Relaxed structures: amorphous Si67B28Ba5 oxide

A learned potential made each cell by melting and quenching, and DFT then relaxed it at 0 K.

A cell of the glass, with its volume free (B10Ba2O65Si24), relaxed in r2SCAN+rVV10:
101
Lattice="11.6055 0 0 0 11.6055 0 0 0 11.6055" pbc="T T T"
O 7.114 10.204 0.048
O 1.713 2.221 0.637
O 10.516 7.371 0.572
O 9.206 1.783 0.69
Si 6.107 9.09 0.701
O 10.576 11.44 0.685
B 2.366 3.369 1.245
O 4.88 9.943 1.237
B 10.141 0.973 1.298
O 1.534 4.493 1.268
O 2.399 10.97 1.587
O 6.932 8.27 1.82
O 3.497 3.192 1.897
Ba 5.964 4.354 2.137
Si 3.502 9.985 2.097
Si 10.483 7.258 2.184
B 8.176 8.32 2.339
O 3.066 8.456 2.309
O 8.884 7.146 2.546
O 10.639 1.288 2.559
O 11.345 5.97 2.621
O 4.859 6.424 2.633
O 8.766 9.548 2.574
Si 1.173 5.196 2.672
O 10.976 8.69 2.826
Si 3.586 7.168 3.143
B 10.042 9.656 3.101
Ba 2.23 1.147 3.151
O 2.258 6.216 3.221
O 3.981 10.68 3.576
O 1.176 3.943 3.783
O 7.412 3.406 3.926
O 10.316 10.72 3.918
Si 10.349 0.719 4.076
O 6.026 9.698 4.33
B 5.026 10.638 4.441
O 9.116 1.467 4.739
O 3.756 7.702 4.713
O 0.04 0.988 5.075
Si 8.028 2.648 5.147
O 8.392 8.619 5.151
O 10.465 7.582 5.26
O 1.465 8.127 5.285
O 5.066 -0.001 5.44
Si 1.43 4.318 5.354
O 0.516 5.607 5.589
B 2.74 7.695 5.594
Si 7.004 9.322 5.58
O 2.986 4.671 5.701
Si 0.303 7.174 5.884
B 9.372 8.068 5.924
O 6.92 1.802 6.01
O 0.985 3.072 6.278
O 8.768 3.593 6.298
O 7.365 10.727 6.302
Si 6.341 0.387 6.417
Si 0.49 1.557 6.544
O 6.211 8.275 6.517
O 7.665 5.995 6.62
O 5.185 5.814 6.79
O 2.887 7.075 6.825
Si 3.599 5.624 6.884
O 1.752 0.677 7.093
Si 6.386 6.818 7.177
Si 8.473 4.777 7.338
O 9.301 8.022 7.304
O 0.183 7.282 7.488
O 10.96 1.506 7.695
O 9.838 5.468 7.898
O 5.977 0.465 7.986
O 3.582 2.255 8.118
Si 10.332 7.007 8.114
Si 2.801 0.833 8.332
O 3.286 4.917 8.292
O 3.833 11.207 8.405
O 7.581 4.295 8.624
O 6.496 7.1 8.77
B 5.144 11.372 8.798
Si 3.715 3.577 9.059
Si 10.695 1.529 9.296
O 9.246 2.16 9.61
O 5.22 3.665 9.623
O 10.492 7.355 9.646
O 2.09 0.906 9.798
O 10.705 0.017 9.895
Si 6.703 4.183 9.963
O 5.58 10.868 9.984
O 0.132 2.493 10.082
O 2.659 3.429 10.265
Si 6.755 7.117 10.359
O 7.418 0.648 10.591
Si 1.63 2.228 10.635
B 6.711 11.109 10.732
O 6.61 5.56 10.824
O 8.22 7.661 10.779
Si 8.334 1.91 10.922
Si 9.792 8.029 10.908
O 10.008 9.619 10.899
B 10.434 10.892 11.025
O 7.354 3.189 11.081
O 5.681 8.02 11.149

A cell of the glass, with its volume free (B10Ba2O65Si24), relaxed in r2SCAN+rVV10:
101
Lattice="11.2958 0 0 0 11.2958 0 0 0 11.2958" pbc="T T T"
O 11.041 1.301 0.196
B 7.968 6.07 0.158
O 8.325 7.392 0.39
Si 7.351 0.165 0.497
O 7.607 9.852 0.578
Si 5.459 5.447 0.653
O 4.979 3.914 0.865
Si 3.615 3.067 1.045
O 7.08 5.491 1.016
O 3.586 10.662 0.986
O 8.577 0.936 1.181
O 5.981 0.496 1.268
Si 10.163 0.892 1.494
O 2.409 4.04 1.451
O 4.75 6.587 1.469
Si 4.498 0.371 1.894
O 10.549 10.677 1.924
O 3.864 1.832 2.086
O 2.07 6.55 2.355
O 10.402 1.955 2.684
Ba 6.097 8.058 2.747
Si 2.172 4.946 2.796
O 0.724 8.726 2.909
O 0.643 4.529 3.23
Si 10.801 9.738 3.2
O 4.67 10.916 3.309
Si 1.952 7.779 3.362
O 3.233 8.785 3.537
O 9.488 8.822 3.534
B 9.648 2.288 3.78
O 9.988 6.209 3.782
O 3.244 4.712 3.914
O 9.665 3.581 4.226
Si 10.718 4.822 4.198
Si 3.68 10.153 4.345
O 8.89 1.327 4.398
O 11.187 10.667 4.476
Si 9.492 7.542 4.569
O 2.457 11.158 4.737
O 1.672 7.136 4.859
O 8.015 7.268 5.073
O 5.698 7.113 5.157
Si 1.105 10.771 5.545
B 6.781 7.767 5.593
O 4.594 9.694 5.556
O 6.956 11.286 5.613
O 10.561 7.878 5.748
Si 8.263 0.873 5.827
O 11.211 5.026 5.751
Ba 4.029 5.418 6.047
Si 0.844 7.834 6.073
O 1.443 9.322 6.175
O 4.996 3.07 6.33
O 6.856 8.937 6.275
Si 5.848 10.326 6.429
B 4.934 1.84 6.492
O 9.319 0.007 6.693
O 4.852 0.581 6.656
O 7.911 2.205 6.718
O 0.614 0.41 6.785
O 10.106 3.047 7.048
Si 11.233 4.211 7.134
B 8.745 3.115 7.273
O 1.403 3.523 7.296
O 1.167 7.076 7.463
Si 10.586 11.289 7.671
O 8.281 4.069 8.138
O 5.676 10.102 8.061
O 10.803 9.773 8.203
O 2.952 2.156 8.363
B 1.729 2.735 8.374
O 11.013 5.175 8.426
Si 0.174 6.694 8.717
O 5.004 7.511 8.678
O 10.139 7.601 8.778
O 10.328 0.907 8.959
Si 5.751 8.909 9.106
B 10.172 8.941 9.069
O 5.268 1.719 9.419
O 0.892 2.607 9.45
Si 3.693 1.501 9.645
O 7.251 8.537 9.569
Si 8.37 3.921 9.75
B 4.588 6.678 9.715
O 3.229 11.244 9.767
B 6.511 1.838 9.938
Si 10.824 1.991 10.045
O 3.27 6.677 10.063
O 0.983 7.036 10.07
O 7.059 3.067 10.17
O 9.695 3.122 10.206
O 9.596 9.388 10.231
O 7.197 0.678 10.267
O 5.449 5.821 10.318
B 2.244 7.542 10.283
O 8.479 5.396 10.396
O 4.983 9.385 10.478
O 2.4 8.855 10.668
Si 8.224 8.762 10.827
Si 3.524 10.023 10.793
O 3.252 2.321 10.953

A cell of the glass, with its volume free (B10Ba2O65Si24), relaxed in r2SCAN+rVV10:
101
Lattice="11.5173 0 0 0 11.5173 0 0 0 11.5173" pbc="T T T"
O 4.848 9.854 0.045
B 8.74 1.069 0.073
O 1.97 2.72 0.113
Si 8.183 8.975 0.082
B 10.345 4.207 0.15
O 9.589 9.71 0.387
Si 2.807 1.478 0.664
O 2.299 9.801 0.684
O 7.039 9.057 1.219
O 4.175 2.226 1.288
O 11.453 10.732 1.34
O 9.237 1.148 1.353
B 5.445 2.459 1.416
O 10.004 3.691 1.414
Si 5.452 9.234 1.415
B 10.228 10.137 1.513
O 6.621 2.775 1.571
O 5.382 5.588 1.552
O 4.702 7.853 1.772
Si 1.462 10.618 1.822
O 2.132 0.601 1.853
Si 9.899 2.308 2.25
Ba 7.858 5.371 2.242
B 4.826 6.553 2.275
O 5.155 10.272 2.631
O 9.673 9.957 2.732
O 11.335 1.866 2.89
O 1.571 9.83 3.222
O 8.571 7.481 3.312
O 8.909 2.641 3.517
O 4.306 6.286 3.535
Si 9.536 8.65 3.733
O 11.09 8.092 3.762
Si 0.995 8.677 4.217
Si 5.134 10.019 4.229
O 2.06 7.455 4.317
Si 0.23 1.874 4.46
O 4.34 8.684 4.625
Si 3.631 7.244 4.651
O 6.626 9.839 4.797
O 8.061 0.487 4.88
O 0.709 3.398 4.877
O 4.428 11.287 4.944
O 1.343 0.834 5.024
Si 8.889 1.858 4.962
O 9.167 9.466 5.136
O 10.42 1.466 5.302
Si 7.95 10.472 5.455
O 0.794 9.325 5.688
O 8.393 2.912 6.074
O 3.836 6.545 6.096
B 1.06 3.538 6.198
Si 1.611 0.996 6.646
Si 4.295 11.441 6.552
O 1.467 4.691 6.769
O 3.201 1.053 6.888
O 11.007 7.322 6.898
O 1.019 2.446 7.032
O 9.752 4.995 7.077
Si 0.395 8.65 7.098
O 3.729 10.055 7.146
O 7.793 10.635 7.074
O 5.717 0.3 7.181
Si 8.899 3.645 7.436
O 0.898 11.438 7.593
Si 4.227 6.401 7.653
O 5.584 5.574 7.845
O 1.804 8.332 7.849
B 6.852 11.333 7.771
Si 10.489 6.181 7.915
O 10.999 9.631 8.012
B 11.242 10.958 8.143
O 9.932 2.737 8.274
O 7.579 3.929 8.28
Si 3.216 9.019 8.253
Si 1.616 4.907 8.394
O 4.348 7.864 8.355
O 3.024 5.712 8.532
O 10.344 0.197 8.819
O 0.273 5.724 8.768
Si 6.365 4.712 9.02
O 9.446 6.724 9.028
O 7.029 0.131 9.085
Si 10.391 1.702 9.42
O 1.796 3.773 9.518
O 3.027 9.746 9.668
O 5.371 3.867 9.895
O 0.345 1.919 10.011
O 7.129 5.825 9.967
O 7.618 9.629 10.211
B 7.48 10.991 10.17
Si 8.635 6.233 10.328
B 0.979 3.081 10.538
O 9.288 1.839 10.605
O 3.315 0.441 11.049
O 0.005 4.034 11.087
Si 3.373 10.333 11.107
Ba 3.68 4.88 11.216
O 9.352 5.032 11.167
O 7.753 0.172 11.337
O 8.524 7.404 11.431

A cell of the glass, with its volume free (B10BaO64Si24), relaxed in r2SCAN+rVV10:
99
Lattice="11.2285 0 0 0 11.2285 0 0 0 11.2285" pbc="T T T"
B 1.12 2.951 0.094
Si 9.016 6.079 0.177
Si 6.244 6.808 0.258
O 9.82 0.874 0.701
O 0.154 3.608 0.804
O 8.992 4.549 0.773
O 3.101 5.76 0.758
O 6.136 8.303 0.846
Si 4.372 0.955 0.884
Si 6.292 9.905 0.919
B 2.603 4.529 0.979
O 1.616 10.082 1.135
O 4.839 10.629 1.06
O 6.217 5.713 1.449
O 9.292 7.048 1.458
O 2.897 1.09 1.571
O 5.408 1.989 1.579
Si 10.168 3.968 1.766
Si 1.826 0.047 2.218
Si 10.051 1.08 2.285
O 2.436 4.197 2.291
O 7.073 10.267 2.266
B 6.924 5.042 2.417
B 5.535 2.962 2.531
O 0.382 0.712 2.581
O 6.676 3.712 2.611
O 9.821 2.66 2.653
O 10.459 5.158 2.83
Si 9.331 6.341 2.936
O 7.876 5.663 3.187
O 8.967 0.395 3.281
O 4.521 3.242 3.416
O 4.334 5.867 3.441
Si 3.489 4.478 3.481
O 3.107 8.212 3.587
O 2.449 10.739 3.62
Si 7.533 10.937 3.634
O 9.78 7.409 4.038
O 6.393 0.742 4.244
Si 4.28 7.274 4.215
O 5.723 8.011 4.249
Si 2.421 9.392 4.499
O 7.657 9.757 4.729
O 2.601 4.549 4.81
O 0.949 9.046 5.032
B 9.246 7.778 5.238
Si 6.821 8.501 5.34
B 5.677 0.733 5.436
O 4.378 1.196 5.505
O 7.952 7.367 5.554
O 10.568 11.107 5.621
O 3.88 7.033 5.791
Ba 10.157 2.242 5.862
O 9.465 4.854 5.909
O 3.329 9.367 5.886
O 9.921 8.51 6.136
Si 11.064 9.695 6.065
O 2.018 2.493 6.305
Si 2.664 4.045 6.321
B 3.307 8.093 6.458
O 6.248 0.266 6.576
Si 3.547 1.911 6.704
O 4.112 3.47 6.848
O 6.142 8.912 6.761
B 9.148 5.486 6.913
O 1.973 5.133 7.242
O 8.429 2.303 7.643
O 2.607 7.816 7.582
O 0.406 9.732 7.613
Si 6.228 10.278 7.642
O 8.956 6.18 7.989
O 3.399 1.103 8.067
Si 1.858 6.482 8.119
O 0.275 6.742 8.138
O 7.543 10.337 8.563
O 4.986 10.411 8.689
B 8.632 1.946 8.877
Si 10.106 6.96 8.888
O 9.762 8.521 9.053
Si 11.002 9.591 9.083
Si 3.894 0.21 9.313
O 2.503 6.19 9.549
O 9.836 2.29 9.57
O 7.811 1.162 9.737
O 10.563 11.015 9.683
B 7.496 11.083 9.736
O 2.705 10.581 9.964
O 0.797 8.894 10.139
O 10.179 6.197 10.303
O 4.411 1.201 10.499
Si 10.547 1.18 10.494
O 5.016 6.587 10.455
O 0.848 1.745 10.743
O 7.636 6.53 10.694
Si 3.43 6.722 10.743
Si 2.079 9.461 10.938
O 7.096 10.463 10.886
O 2.318 3.604 11.222
O 3.102 8.24 11.162

A cell of the glass, with its volume free (B10Ba2O65Si24), relaxed in r2SCAN+rVV10:
101
Lattice="11.3625 0 0 0 11.3625 0 0 0 11.3625" pbc="T T T"
Si 2.474 0.2 0.085
B 8.967 0.32 0.348
Si 1.896 6.016 0.31
O 9.09 6.86 0.432
O 3.808 10.89 0.525
O 7.695 8.754 0.728
O 9.014 1.634 0.961
Si 9.344 3.18 1.079
O 8.038 4.173 1.129
O 1.668 1.216 1.169
O 3.206 3.035 1.218
B 8.402 7.686 1.251
B 7.704 10.011 1.361
O 8.869 10.679 1.504
B 2.091 2.381 1.706
O 1.77 6.239 1.897
O 6.479 10.424 1.869
O 5.72 3.482 2.077
Si 6.991 4.418 2.348
Si 4.227 3.169 2.484
O 10.026 3.324 2.587
O 6.413 5.922 2.558
O 8.368 7.51 2.641
Ba 11.088 0.16 2.689
O 1.411 2.844 2.811
B 0.894 6.192 2.951
O 11.23 7.071 3.079
O 4.067 1.708 3.167
Si 6.142 10.064 3.428
O 3.546 4.232 3.522
Si 6.975 7.155 3.463
O 6.011 8.456 3.475
O 7.758 4 3.728
Si 1.992 3.911 3.933
O 1.082 5.239 3.931
O 1.162 10.021 3.935
Si 9.159 3.209 3.963
O 4.836 10.76 4.084
O 8.833 1.605 4.153
B 10.422 7.319 4.192
O 7.449 10.643 4.242
Si 4.685 0.977 4.457
O 6.194 1.57 4.604
O 10.392 8.598 4.687
Si 7.589 0.789 4.838
O 9.773 6.307 4.847
O 7.119 6.757 5.022
Si 0.534 9.195 5.106
O 9.937 3.768 5.255
O 1.934 3.177 5.36
O 1.262 7.83 5.665
O 3.796 1.328 5.762
Si 10.039 5.214 6.014
O 5.069 6.06 6.017
B 6.368 6.458 6.127
O 7.818 0.728 6.408
Si 3.012 2.593 6.432
O 0.369 10.127 6.432
O 0.103 5.564 6.663
O 4.067 3.776 6.801
O 2.593 5.965 6.801
Si 1.197 6.739 6.848
O 10.444 1.117 7.016
Si 4.044 5.377 7.081
O 9.02 5.16 7.269
O 6.9 6.546 7.388
Si 8.929 0.686 7.549
Si 10.99 10.993 7.519
O 2.206 2.147 7.749
O 9.439 10.506 7.886
Si 7.814 5.545 8.27
O 0.917 7.476 8.274
O 4.369 5.735 8.636
O 8.405 1.491 8.815
O 7.105 4.172 8.759
O 0.472 11.089 8.885
O 5.995 0.187 9.075
Si 2.184 2.444 9.342
O 3.218 3.648 9.649
Si 7.13 1.042 9.749
O 8.118 6.346 9.664
Si 0.234 7.564 9.738
O 0.684 2.899 9.822
B 6.481 3.714 9.907
O 10.44 6.436 9.874
Si 4.13 4.915 10.032
O 10.87 8.969 10.048
O 2.626 1.114 10.111
Si 11.32 10.51 10.319
O 6.647 2.469 10.388
B 9.206 6.563 10.451
Ba 5.421 9.703 10.53
O 5.59 4.529 10.58
B 0.221 3.764 10.771
O 7.761 0.099 10.946
O 1.364 7.301 10.858
O 10.214 0.052 11.022
O 3.436 5.816 11.19
O 10.307 3.677 11.258
O 1.039 4.71 11.304
O 1.265 10.469 11.27

A cell of the glass, with its volume free (B10Ba2O65Si24), relaxed in r2SCAN+rVV10:
101
Lattice="11.2569 0 0 0 11.2569 0 0 0 11.2569" pbc="T T T"
O 10.37 7.404 0.005
O 7.885 9.616 0.266
Ba 2.156 3.18 0.422
O 8.401 2.494 0.539
O 3.745 5.015 0.482
Si 0.68 7.217 0.522
O 6.418 4.29 0.619
O 5.977 1.709 0.661
Si 9.904 2.993 0.691
O 9.998 11.118 0.714
B 11.211 0.525 1.097
Si 6.975 2.885 1.169
O 0.661 5.765 1.28
O 10.966 1.998 1.362
Si 8.811 10.295 1.4
O 9.793 4.367 1.568
O 1.096 8.343 1.576
O 0.568 11.152 2.245
O 7.843 11.247 2.318
Si 10.732 5.392 2.382
O 9.377 9.173 2.449
O 2.717 0.911 2.59
B 1.831 11.095 2.681
O 7.022 2.858 2.785
O 9.918 6.679 2.889
Si 1.617 8.509 3.113
O 4.73 2.448 3.176
O 2.339 9.949 3.253
B 6.037 2.157 3.431
O 2.651 7.302 3.451
Si 9.983 8.173 3.546
O 2.27 3.21 3.592
O 0.168 4.706 3.643
Si 3.291 1.938 3.699
Si 7.637 0.116 3.912
O 0.258 8.454 4.001
O 6.407 1.134 4.257
O 11.254 2.121 4.302
Si 0.878 3.48 4.386
O 7.158 9.952 4.511
O 9.054 0.584 4.556
O 3.886 5.617 4.61
B 3.196 6.807 4.609
O 9.158 8.281 4.95
O 3.316 1.378 5.224
Si 9.976 1.724 5.212
O 9.151 3.097 5.435
O 6.755 7.503 5.54
Si 7.698 8.813 5.491
B 4.544 4.961 5.625
O 4.469 3.597 5.682
O 2.984 7.472 5.78
O 1.085 3.91 5.922
O 8.021 5.277 6.176
Si 3.948 2.268 6.447
O 5.372 5.571 6.523
Si 6.8 6.272 6.585
O 10.573 1.312 6.65
Si 8.465 3.814 6.697
O 0.643 6.862 6.946
O 7.835 9.261 7.023
Si 2.207 6.927 7.101
O 5.089 1.438 7.209
O 7.168 2.989 7.161
O 7.552 0.365 7.262
Si 1.842 4.037 7.342
O 2.739 5.385 7.406
O 2.813 2.745 7.503
O 9.684 10.573 7.586
B 10.442 0.431 7.671
Si 6.628 1.571 7.724
Ba 10.081 8.021 7.847
B 8.192 10.451 7.798
O 9.476 3.91 7.97
O 7.211 6.705 8.091
O 2.714 7.959 8.264
O 0.809 4.011 8.592
O 11.17 0.711 8.795
Si 10.555 4.225 9.11
O 2.474 0.3 9.239
O 8.007 10.222 9.228
O 6.626 1.645 9.338
O 0.849 9.547 9.491
O 10.359 5.771 9.596
Si 2.204 8.583 9.643
Si 6.873 6.856 9.679
Si 0.951 11.193 9.728
B 3.485 10.913 9.912
O 5.681 5.835 10.014
O 6.597 8.413 9.966
O 4.686 3.184 10.209
B 7.497 9.456 10.215
O 3.364 9.572 10.234
O 4.549 0.381 10.313
Si 5.428 1.727 10.4
O 10.485 3.346 10.46
O 8.281 6.519 10.469
B 9.631 6.524 10.508
O 1.721 7.328 10.555
Si 5.076 4.661 10.996
O 0.929 0.488 11.23
